Relaxed surfaces of ScNi2Si2 (I4/mmm)

Miller indices refer to the conventional cell with roughly a = 3.8 Å, c = 9.5 Å. A slab's termination, or an adsorbate's site, needn't be the most stable one. Unless it was free, the lattice is the bulk crystal's, which may come from another functional.

A (001) slab (4 Ni, 2 Sc and 4 Si atoms), relaxed in RPBE with the first 6 atoms held:
10
Lattice="3.8504 0 0 0 3.8504 0 0 0 23.3983" pbc="T T F"
Sc 0 0 6.63
Si 1.925 1.925 7.243
Ni 1.925 0 8.617
Ni 0 1.925 8.617
Si 0 0 9.864
Sc 1.925 1.925 11.034
Si 0 0 12.218
Ni 1.925 0 13.465
Ni 0 1.925 13.465
Si 1.925 1.925 14.643

A (001) slab with S added as an adsorbate (8 Ni, 1 S, 4 Sc and 8 Si atoms), relaxed in RPBE with the first 12 atoms held:
21
Lattice="3.8504 3.8504 0 -3.8504 3.8504 0 0 0 23.3983" pbc="T T F"
Si -1.925 1.925 6.267
Si 1.925 1.925 6.267
Ni 0 1.925 7.445
Ni -1.925 3.85 7.445
Ni 1.925 3.85 7.445
Ni 0 5.776 7.445
Si 0 0 8.695
Si 0 3.85 8.695
Sc -1.925 1.925 9.864
Sc 1.925 1.925 9.864
Si 0 0 11.034
Si 0 3.85 11.034
Ni 0.042 1.925 12.289
Ni 1.925 3.809 12.289
Ni -1.925 3.892 12.289
Ni -0.042 5.776 12.29
Si 1.924 5.776 13.387
Si -1.924 5.776 13.72
Sc -0.001 0.004 14.419
Sc -0.001 3.847 14.419
S -1.912 1.925 15.632
